Relaxed surfaces of WBaO4 (I41/a)

Miller indices refer to the conventional cell with roughly a = 5.6 Å, c = 12.7 Å. A slab's termination, or an adsorbate's site, needn't be the most stable one. Unless it was free, the lattice is the bulk crystal's, which may come from another functional.

A (001) slab (4 Ba, 16 O and 4 W atoms), relaxed in r2SCAN:
24
Lattice="5.6435 0 0 0 5.6435 0 0 0 27.31" pbc="T T F"
O 1.2 3.43 8.02
O 4.444 5.035 8.02
Ba 2.822 1.411 8.919
W 0 4.233 9.037
O 4.814 2.936 9.98
O 0.83 5.529 9.98
O 2.076 2.924 11.046
O 3.567 5.541 11.046
W 2.822 4.233 12.015
Ba 0 1.411 12.095
O 4.102 3.531 13.033
O 1.542 4.934 13.033
O 4.102 0.709 14.277
O 1.542 2.113 14.277
Ba 0 4.233 15.215
W 2.822 1.411 15.295
O 2.076 0.102 16.264
O 3.567 2.72 16.264
O 4.814 0.114 17.33
O 0.83 2.708 17.33
W 0 1.411 18.273
Ba 2.822 4.233 18.391
O 1.2 0.608 19.29
O 4.444 2.214 19.29

A (101) slab (4 Ba, 16 O and 4 W atoms), relaxed in r2SCAN:
24
Lattice="5.6435 0 0 -2.8218 6.9439 0 0 0 24.824" pbc="T T F"
O 3.217 2.254 7.994
Ba 1.472 0.242 8.162
O -0.849 4.651 8.333
O 2.011 5.909 8.863
W 4.29 3.135 9.097
O 0.088 2.1 9.389
O 2.85 0.35 10.357
W 1.391 6.139 10.499
O 3.496 3.473 10.669
O 0.755 4.649 11.252
O 2.728 6.772 11.498
Ba 1.422 2.098 11.854
Ba -1.422 4.91 12.97
O 2.916 0.236 13.326
O -0.755 2.359 13.572
O 2.148 3.535 14.155
W 4.252 0.869 14.325
O 2.793 6.658 14.467
O -0.088 4.908 15.435
W 1.353 3.873 15.727
O 3.632 1.099 15.961
O 0.849 2.357 16.491
Ba -1.472 6.766 16.662
O 2.426 4.754 16.83

A (112) slab (8 Ba, 32 O and 8 W atoms), relaxed in r2SCAN:
48
Lattice="7.4954 0 0 0 7.9812 0 0 0 29.3967" pbc="T T F"
O 5.426 7.285 7.993
O 1.367 7.617 8.816
O 3.502 1.565 9.055
O 0.808 2.5 9.379
W 1.908 1.092 9.655
Ba 5.671 2.831 9.744
Ba 1.787 5.107 9.672
W 5.634 6.897 9.657
O 6.686 5.423 9.751
O 4.028 6.421 10.32
O 6.258 0.37 10.537
O 3.398 3.505 11.28
O 1.975 0.692 11.407
O 6.629 3.527 12.148
O 1.319 5.431 12.31
O 6.15 6.366 12.809
Ba 7.246 0.959 13.022
W 3.468 3.017 12.996
W 7.234 4.97 13.007
Ba 3.497 7.001 12.982
O 4.543 1.6 13.138
O 1.867 2.611 13.676
O 4.096 4.406 13.921
O 7.331 4.595 14.745
O 1.286 7.377 14.651
O 4.521 7.565 15.475
O 6.75 1.38 15.721
O 4.074 2.39 16.259
W 5.149 0.973 16.401
Ba 1.371 3.032 16.374
Ba 5.12 4.97 16.414
W 1.383 7.002 16.39
O 2.467 5.605 16.587
O 7.297 6.541 17.086
O 1.988 0.464 17.249
O 6.642 3.298 17.989
O 5.219 0.486 18.116
O 2.359 3.62 18.86
O 4.589 5.551 19.077
O 1.931 6.549 19.645
Ba 2.946 1.16 19.653
W 6.709 2.898 19.741
W 2.983 5.075 19.74
Ba 6.83 6.865 19.725
O 0.314 1.491 20.018
O 5.115 2.426 20.341
O 7.25 4.355 20.58
O 3.191 4.687 21.404

A (114) slab (10 Ba, 40 O and 10 W atoms), relaxed in r2SCAN:
60
Lattice="7.9812 0 0 3.9906 10.1958 0 0 0 29.0573" pbc="T T F"
O 8.506 1.518 8.114
O 5.588 1.152 8.379
O 8.799 5.69 8.537
Ba 3.025 1.58 9.033
W 7.051 1.896 9.062
O 6.769 3.645 9.162
W 9.115 5.281 10.178
O 1.674 3.554 10.287
Ba 5.167 5.31 10.347
O 8.256 8.672 10.373
O 7.333 1.205 10.706
O 2.571 6.264 10.662
O 5.473 7.933 10.834
O 4.534 2.665 11.011
O 7.672 5.631 11.229
O 2.474 0.405 11.32
Ba 10.834 8.824 11.404
W 6.879 8.861 11.448
Ba 0.985 2.202 12.655
W 4.98 2.171 12.669
O 5.35 0.429 12.793
O 4.487 5.444 12.932
O 7.343 8.33 13.093
O 6.401 3.127 13.167
O 9.635 4.77 13.427
O 4.552 9.689 13.428
O 3.579 2.48 13.721
O 10.566 7.465 13.805
Ba 7.071 5.713 13.91
W 3.048 5.745 13.95
W 4.934 9.223 15.107
Ba 8.891 9.256 15.148
O 8.392 2.293 15.336
O 5.396 7.504 15.252
O 2.337 0.003 15.63
O 3.429 5.279 15.629
O 5.57 1.645 15.891
O 8.619 6.639 15.965
O 11.475 9.525 16.125
O 6.622 4.343 16.264
Ba 3.005 2.571 16.403
W 6.992 2.602 16.389
W 9.083 6.108 17.61
O 9.498 4.368 17.737
Ba 5.129 6.145 17.653
O 8.29 9.338 17.829
O 7.438 2.108 18.047
O 10.49 7.036 18.223
O 4.639 3.568 18.352
O 5.411 8.705 18.395
O 7.706 6.297 18.684
Ba 10.796 9.659 18.71
O 2.316 1.219 18.771
W 6.847 9.688 18.879
O 5.203 1.128 19.896
W 4.921 2.877 19.996
Ba 8.947 3.193 20.024
O 7.163 9.279 20.521
O 6.384 3.62 20.679
O 3.466 3.255 20.944
